Relaxed crystal structures

YH2IO6 (P21/c), relaxed in r2SCAN+rVV10:
{"group": "P2_1/n", "cell": {"a": 5.258, "b": 5.722, "c": 7.641, "beta": 82.05}, "sites": [["Y", "2b", 0.5, 0, 0], ["I", "2c", 0, 0.5, 0], ["O", "4e", 0.1245, 0.4888, 0.2112], ["O", "4e", 0.6984, 0.323, 0.0966], ["O", "4e", 0.1698, 0.2218, 0.9301], ["H", "4e", 0.6831, 0.3143, 0.2325]]}

Y3HfO(OH)11 (P1), relaxed in r2SCAN+rVV10:
{"group": "P1", "cell": {"a": 12.296, "b": 6.192, "c": 3.43, "alpha": 90.69, "beta": 89.03, "gamma": 120.22}, "sites": [["Hf", "1a", 0.1509, 0.6428, 0.2651], ["Y", "1a", 0.6667, 0.6595, 0.2412], ["Y", "1a", 0.3244, 0.327, 0.7526], ["Y", "1a", 0.8414, 0.3364, 0.7421], ["O", "1a", 0.1924, 0.3269, 0.2526], ["O", "1a", 0.3307, 0.0635, 0.253], ["O", "1a", 0.4528, 0.6022, 0.2522], ["O", "1a", 0.7002, 0.3079, 0.2493], ["O", "1a", 0.8524, 0.0863, 0.2328], ["O", "1a", 0.9655, 0.6248, 0.2281], ["O", "1a", 0.2929, 0.6935, 0.7584], ["O", "1a", 0.1513, 0.9146, 0.7293], ["O", "1a", 0.0512, 0.4306, 0.7507], ["O", "1a", 0.8078, 0.693, 0.7253], ["O", "1a", 0.6554, 0.9106, 0.7484], ["O", "1a", 0.5367, 0.3794, 0.7481], ["H", "1a", 0.1192, 0.1692, 0.3158], ["H", "1a", 0.4183, 0.1101, 0.237], ["H", "1a", 0.4256, 0.7234, 0.2543], ["H", "1a", 0.6416, 0.1315, 0.2232], ["H", "1a", 0.9404, 0.1364, 0.2188], ["H", "1a", 0.9377, 0.7344, 0.3352], ["H", "1a", 0.352, 0.8704, 0.7587], ["H", "1a", 0.0662, 0.8654, 0.8061], ["H", "1a", 0.8649, 0.8688, 0.7695], ["H", "1a", 0.5669, 0.8557, 0.7391], ["H", "1a", 0.5671, 0.2636, 0.7205]]}

Y3Sc(OH)12 (Pm), relaxed in r2SCAN+rVV10:
{"group": "Pm", "cell": {"a": 6.211, "b": 3.448, "c": 12.387, "beta": 120.07}, "sites": [["Sc", "1a", 0.6702, 0, 0.1656], ["Y", "1a", 0.6649, 0, 0.6668], ["Y", "1b", 0.327, 0.5, 0.3286], ["Y", "1b", 0.3383, 0.5, 0.8373], ["O", "1a", 0.3054, 0, 0.1905], ["O", "1a", 0.072, 0, 0.3396], ["O", "1a", 0.6047, 0, 0.454], ["O", "1a", 0.3103, 0, 0.6986], ["O", "1a", 0.0887, 0, 0.8507], ["O", "1a", 0.614, 0, 0.9643], ["O", "1b", 0.6836, 0.5, 0.2926], ["O", "1b", 0.9047, 0.5, 0.1556], ["O", "1b", 0.4147, 0.5, 0.0491], ["O", "1b", 0.6923, 0.5, 0.8053], ["O", "1b", 0.9157, 0.5, 0.6555], ["O", "1b", 0.3898, 0.5, 0.54], ["H", "1a", 0.1308, 0, 0.1287], ["H", "1a", 0.1223, 0, 0.4269], ["H", "1a", 0.7204, 0, 0.4236], ["H", "1a", 0.1345, 0, 0.6396], ["H", "1a", 0.1473, 0, 0.9389], ["H", "1a", 0.7378, 0, 0.9392], ["H", "1b", 0.8588, 0.5, 0.3528], ["H", "1b", 0.846, 0.5, 0.0674], ["H", "1b", 0.299, 0.5, 0.0794], ["H", "1b", 0.8683, 0.5, 0.8642], ["H", "1b", 0.8595, 0.5, 0.5675], ["H", "1b", 0.2701, 0.5, 0.5677]]}

Y3Sc(OH)12 (Pm), relaxed in vdW-DF3-opt2:
{"group": "Pm", "cell": {"a": 6.246, "b": 3.444, "c": 12.433, "beta": 120.12}, "sites": [["Sc", "1a", 0.67, 0, 0.1655], ["Y", "1a", 0.6674, 0, 0.6677], ["Y", "1b", 0.3266, 0.5, 0.3289], ["Y", "1b", 0.338, 0.5, 0.8371], ["O", "1a", 0.3036, 0, 0.1905], ["O", "1a", 0.0728, 0, 0.3404], ["O", "1a", 0.6045, 0, 0.4536], ["O", "1a", 0.3114, 0, 0.6988], ["O", "1a", 0.0896, 0, 0.8506], ["O", "1a", 0.6132, 0, 0.9638], ["O", "1b", 0.6828, 0.5, 0.2921], ["O", "1b", 0.9038, 0.5, 0.1558], ["O", "1b", 0.4147, 0.5, 0.049], ["O", "1b", 0.6937, 0.5, 0.8057], ["O", "1b", 0.9163, 0.5, 0.6554], ["O", "1b", 0.3926, 0.5, 0.5408], ["H", "1a", 0.1274, 0, 0.1289], ["H", "1a", 0.1258, 0, 0.4287], ["H", "1a", 0.7188, 0, 0.4217], ["H", "1a", 0.1342, 0, 0.6394], ["H", "1a", 0.1504, 0, 0.9398], ["H", "1a", 0.7359, 0, 0.9373], ["H", "1b", 0.8598, 0.5, 0.352], ["H", "1b", 0.8432, 0.5, 0.0667], ["H", "1b", 0.3002, 0.5, 0.0808], ["H", "1b", 0.8711, 0.5, 0.8648], ["H", "1b", 0.8567, 0.5, 0.5663], ["H", "1b", 0.2734, 0.5, 0.5696]]}

YBe[BO3(OH)](OH) (P21/c), relaxed in r2SCAN+rVV10:
{"group": "P2_1/c", "cell": {"a": 4.58, "b": 7.466, "c": 9.633, "beta": 90.36}, "sites": [["Y", "4e", 0.9955, 0.107, 0.3202], ["Be", "4e", 0.5022, 0.2567, 0.0841], ["B", "4e", 0.5974, 0.4033, 0.3408], ["O", "4e", 0.2199, 0.3889, 0.0403], ["O", "4e", 0.696, 0.2848, 0.4502], ["O", "4e", 0.7111, 0.3371, 0.2062], ["O", "4e", 0.3109, 0.0875, 0.1414], ["O", "4e", 0.2588, 0.4015, 0.3359], ["H", "4e", 0.2015, 0.441, 0.4286], ["H", "4e", 0.0688, 0.3024, 0.0641]]}

YBe[BO3(OH)](OH) (P21), relaxed in r2SCAN+rVV10:
{"group": "P2_1", "cell": {"a": 4.602, "b": 7.465, "c": 9.579, "beta": 90.46}, "sites": [["Y", "2a", 0.995, 0.107, 0.0655], ["Y", "2a", 0.0031, 0.8875, 0.4229], ["Be", "2a", 0.5044, 0.2535, 0.836], ["Be", "2a", 0.4945, 0.7516, 0.6617], ["B", "2a", 0.5994, 0.4046, 0.0922], ["B", "2a", 0.4009, 0.5952, 0.4102], ["O", "2a", 0.2688, 0.4122, 0.7863], ["O", "2a", 0.7755, 0.6097, 0.712], ["O", "2a", 0.6985, 0.2881, 0.2036], ["O", "2a", 0.3017, 0.7097, 0.2986], ["O", "2a", 0.7144, 0.3367, 0.9587], ["O", "2a", 0.2868, 0.6637, 0.5442], ["O", "2a", 0.3101, 0.0896, 0.8902], ["O", "2a", 0.6918, 0.9106, 0.6042], ["O", "2a", 0.2615, 0.4016, 0.0869], ["O", "2a", 0.739, 0.5963, 0.4153], ["H", "2a", 0.2026, 0.4432, 0.1793], ["H", "2a", 0.797, 0.5597, 0.3214], ["H", "2a", 0.4099, 0.5017, 0.7594], ["H", "2a", 0.9216, 0.6991, 0.6877]]}

YBO3 (C2/c), relaxed in r2SCAN+rVV10:
{"group": "C2/c", "cell": {"a": 11.291, "b": 6.531, "c": 9.548, "beta": 112.78}, "sites": [["Y", "4c", 0.25, 0.25, 0], ["Y", "8f", 0.0855, 0.2559, 0.4993], ["B", "8f", 0.1198, 0.0376, 0.2467], ["B", "4e", 0, 0.6761, 0.25], ["O", "8f", 0.1257, 0.0918, 0.1026], ["O", "8f", 0.2226, 0.0929, 0.3879], ["O", "8f", 0.0482, 0.5661, 0.3916], ["O", "8f", 0.3919, 0.3087, 0.2519], ["O", "4e", 0, 0.1343, 0.25]]}

YBe[BO3(OH)](OH) (P21), relaxed in r2SCAN+rVV10:
{"group": "P2_1", "cell": {"a": 4.546, "b": 7.461, "c": 9.487, "beta": 92}, "sites": [["Y", "2a", 0.0101, 0.107, 0.0864], ["Y", "2a", 0.0088, 0.904, 0.4322], ["Be", "2a", 0.483, 0.2591, 0.8483], ["B", "2a", 0.5067, 0.741, 0.6602], ["B", "2a", 0.599, 0.4075, 0.0994], ["Be", "2a", 0.4231, 0.5913, 0.4091], ["O", "2a", 0.2672, 0.4152, 0.783], ["O", "2a", 0.7061, 0.5957, 0.7109], ["O", "2a", 0.6898, 0.2963, 0.2192], ["O", "2a", 0.282, 0.714, 0.2769], ["O", "2a", 0.7111, 0.3296, 0.9707], ["O", "2a", 0.2961, 0.6764, 0.5492], ["O", "2a", 0.2894, 0.0915, 0.8903], ["O", "2a", 0.6821, 0.8905, 0.6095], ["O", "2a", 0.2615, 0.4067, 0.0894], ["O", "2a", 0.7757, 0.6064, 0.4064], ["H", "2a", 0.2032, 0.4247, 0.1868], ["H", "2a", 0.809, 0.55, 0.3157], ["H", "2a", 0.4422, 0.4923, 0.7525], ["H", "2a", 0.1071, 0.6711, 0.2261]]}

YBe[BO3(OH)](OH) (P21), relaxed in r2SCAN:
{"group": "P2_1", "cell": {"a": 4.566, "b": 7.48, "c": 9.506, "beta": 91.92}, "sites": [["Y", "2a", 0.0107, 0.107, 0.0866], ["Y", "2a", 0.0089, 0.9038, 0.4324], ["Be", "2a", 0.4829, 0.2586, 0.8486], ["B", "2a", 0.5073, 0.7408, 0.6603], ["B", "2a", 0.5986, 0.4071, 0.0991], ["Be", "2a", 0.4241, 0.5909, 0.4097], ["O", "2a", 0.2672, 0.4147, 0.783], ["O", "2a", 0.7064, 0.5961, 0.7109], ["O", "2a", 0.6881, 0.2961, 0.2188], ["O", "2a", 0.2839, 0.7138, 0.2775], ["O", "2a", 0.7105, 0.3291, 0.9707], ["O", "2a", 0.2972, 0.6762, 0.5495], ["O", "2a", 0.2909, 0.0909, 0.8909], ["O", "2a", 0.6808, 0.8904, 0.609], ["O", "2a", 0.262, 0.4063, 0.0891], ["O", "2a", 0.7759, 0.6059, 0.4065], ["H", "2a", 0.2042, 0.4245, 0.1861], ["H", "2a", 0.8082, 0.5503, 0.3158], ["H", "2a", 0.4401, 0.4916, 0.7527], ["H", "2a", 0.1105, 0.6702, 0.2272]]}

YBe[BO3(OH)](OH) (P1), relaxed in r2SCAN+rVV10:
{"group": "P1", "cell": {"a": 4.604, "b": 7.421, "c": 9.522, "alpha": 89.13, "beta": 92.1, "gamma": 90.04}, "sites": [["Y", "1a", 0.9955, 0.115, 0.325], ["Y", "1a", -0.0298, 0.8829, 0.7023], ["Y", "1a", -0.0198, 0.5926, 0.1895], ["Y", "1a", 0.9473, 0.3959, 0.848], ["Be", "1a", 0.4779, 0.2495, 0.0997], ["B", "1a", 0.4811, 0.735, 0.9308], ["Be", "1a", 0.4939, 0.7523, 0.4154], ["Be", "1a", 0.4736, 0.2277, 0.6001], ["B", "1a", 0.5549, 0.395, 0.356], ["Be", "1a", 0.3929, 0.5963, 0.6756], ["B", "1a", 0.3917, 0.8991, 0.1638], ["B", "1a", 0.5578, 0.0875, 0.86], ["O", "1a", 0.2421, 0.4074, 0.0425], ["O", "1a", 0.6927, 0.595, 0.9727], ["O", "1a", 0.7174, 0.9028, 0.4785], ["O", "1a", 0.1921, 0.0925, 0.5579], ["O", "1a", 0.664, 0.2678, 0.4684], ["O", "1a", 0.2556, 0.7159, 0.544], ["O", "1a", 0.2988, 0.7816, 0.0493], ["O", "1a", 0.6748, 0.199, 0.9691], ["O", "1a", 0.69, 0.3305, 0.2222], ["O", "1a", 0.274, 0.6708, 0.8168], ["O", "1a", 0.2762, 0.8276, 0.2938], ["O", "1a", 0.6747, 0.1524, 0.7261], ["O", "1a", 0.285, 0.0814, 0.1434], ["O", "1a", 0.6454, 0.8948, 0.8754], ["O", "1a", 0.681, 0.5795, 0.3806], ["O", "1a", 0.261, 0.3981, 0.6438], ["O", "1a", 0.24, 0.3958, 0.3457], ["O", "1a", 0.7398, 0.5932, 0.6718], ["O", "1a", 0.7257, 0.8996, 0.1753], ["O", "1a", 0.2262, 0.0947, 0.8544], ["H", "1a", 0.0975, 0.6615, 0.489], ["H", "1a", 0.1807, 0.4128, 0.5463], ["H", "1a", 0.7622, 0.5556, 0.5739], ["H", "1a", 0.7879, 0.9397, 0.083], ["H", "1a", 0.1765, 0.0686, 0.9526], ["H", "1a", 0.4082, 0.4872, 0.0158], ["H", "1a", 0.5957, 0.0081, 0.4869], ["H", "1a", 0.0338, 0.1753, 0.5765]]}

YBe[BO3(OH)](OH) (P21), relaxed in r2SCAN+rVV10:
{"group": "P2_1", "cell": {"a": 4.517, "b": 7.301, "c": 4.985, "beta": 92.38}, "sites": [["Y", "2a", 1.0157, 0.107, 0.1257], ["Be", "2a", 0.4673, 0.2515, 0.6654], ["B", "2a", 0.5771, 0.3902, 0.173], ["O", "2a", 0.1699, 0.3865, 0.6128], ["O", "2a", 0.639, 0.2459, 0.3745], ["O", "2a", 0.6915, 0.3317, 0.9094], ["O", "2a", 0.2994, 0.0681, 0.7569], ["O", "2a", 0.2454, 0.4081, 0.1412], ["H", "2a", 0.1932, 0.4288, 0.3398], ["H", "2a", -0.0106, 0.3137, 0.5927]]}
